Relaxed surfaces of SiO2 (Ia-3d)

Miller indices refer to the conventional cell with roughly a = 13.5 Å. A slab's termination, or an adsorbate's site, needn't be the most stable one. Unless it was free, the lattice is the bulk crystal's, which may come from another functional.

A (100) slab (96 O and 48 Si atoms), relaxed in r2SCAN:
144
Lattice="13.5329 0 0 0 13.5329 0 0 0 26.4686" pbc="T T F"
O 11.593 0.384 7.441
O 1.939 6.382 7.441
O 8.706 7.151 7.441
O 4.827 13.149 7.441
O 11.553 3.176 8.237
O 1.98 3.59 8.237
O 8.747 9.943 8.237
O 4.786 10.357 8.237
O 2.673 0.969 8.409
Si 12.049 1.64 8.445
Si 1.484 5.126 8.445
O 10.86 5.797 8.409
O 4.093 7.736 8.409
Si 8.25 8.407 8.445
Si 5.283 11.893 8.445
O 9.44 12.564 8.409
O 0.129 1.68 8.469
O 13.404 5.087 8.469
O 6.637 8.446 8.469
O 6.895 11.853 8.469
Si 4.176 0.443 8.727
Si 9.357 6.324 8.727
Si 2.591 7.209 8.727
Si 10.942 13.09 8.727
Si 1.622 2.127 8.874
Si 11.911 4.64 8.874
Si 5.145 8.893 8.874
Si 8.388 11.406 8.874
O 4.939 1.723 9.391
O 8.593 5.044 9.391
O 1.827 8.489 9.391
O 11.706 11.81 9.391
O 11.25 0.889 9.696
O 2.283 5.878 9.696
O 9.049 7.655 9.696
O 4.484 12.644 9.696
O 1.664 2.243 10.487
O 11.868 4.524 10.487
O 5.102 9.009 10.487
O 8.431 11.29 10.487
Si 5.027 2.194 10.955
Si 8.506 4.573 10.955
Si 1.739 8.96 10.955
Si 11.794 11.339 10.955
O 8.612 2.952 11.053
O 4.921 3.815 11.053
O 11.687 9.718 11.053
O 1.846 10.581 11.053
O 8.624 0.255 11.349
O 4.909 6.511 11.349
O 11.675 7.022 11.349
O 1.858 13.277 11.349
O 6.403 1.673 11.606
O 7.13 5.094 11.606
O 0.363 8.439 11.606
O 13.17 11.86 11.606
Si 2.206 1.298 11.684
Si 11.327 5.469 11.684
Si 4.56 8.064 11.684
Si 8.973 12.235 11.684
O 3.811 1.495 11.768
Si 7.998 1.669 11.839
Si 5.535 5.098 11.839
O 9.722 5.272 11.768
O 2.956 8.261 11.768
Si 12.301 8.435 11.839
Si 1.232 11.864 11.839
O 10.577 12.038 11.768
O 1.517 1.795 13.045
O 12.016 4.971 13.045
O 5.25 8.562 13.045
O 8.283 11.738 13.045
O 8.283 1.795 13.423
O 5.25 4.971 13.423
O 12.016 8.562 13.423
O 1.517 11.738 13.423
Si 1.232 1.669 14.63
Si 12.301 5.098 14.63
Si 5.535 8.435 14.63
Si 7.998 11.864 14.63
O 10.577 1.495 14.701
O 2.956 5.272 14.701
O 9.722 8.261 14.701
O 3.811 12.038 14.701
Si 8.973 1.298 14.784
Si 4.56 5.469 14.784
Si 11.327 8.064 14.784
Si 2.206 12.235 14.784
O 13.17 1.673 14.863
O 0.363 5.094 14.863
O 7.13 8.439 14.863
O 6.403 11.86 14.863
O 1.858 0.255 15.12
O 11.675 6.511 15.12
O 4.909 7.022 15.12
O 8.624 13.277 15.12
O 1.846 2.952 15.416
O 11.687 3.815 15.416
O 4.921 9.718 15.416
O 8.612 10.581 15.416
Si 11.794 2.194 15.514
Si 1.739 4.573 15.514
Si 8.506 8.96 15.514
Si 5.027 11.339 15.514
O 8.431 2.243 15.982
O 5.102 4.524 15.982
O 11.868 9.009 15.982
O 1.664 11.29 15.982
O 4.484 0.889 16.773
O 9.049 5.878 16.773
O 2.283 7.655 16.773
O 11.25 12.644 16.773
O 11.706 1.723 17.078
O 1.827 5.044 17.078
O 8.593 8.489 17.078
O 4.939 11.81 17.078
Si 8.388 2.127 17.594
Si 5.145 4.64 17.594
Si 11.911 8.893 17.594
Si 1.622 11.406 17.594
Si 10.942 0.443 17.741
Si 2.591 6.324 17.741
Si 9.357 7.209 17.741
Si 4.176 13.09 17.741
Si 5.283 1.64 18.024
O 6.895 1.68 18
O 6.637 5.087 18
Si 8.25 5.126 18.024
Si 1.484 8.407 18.024
O 13.404 8.446 18
O 0.129 11.853 18
Si 12.049 11.893 18.024
O 9.44 0.969 18.06
O 4.093 5.797 18.06
O 10.86 7.736 18.06
O 2.673 12.564 18.06
O 4.786 3.176 18.232
O 8.747 3.59 18.232
O 1.98 9.943 18.232
O 11.553 10.357 18.232
O 4.827 0.384 19.027
O 8.706 6.382 19.027
O 1.939 7.151 19.027
O 11.593 13.149 19.027
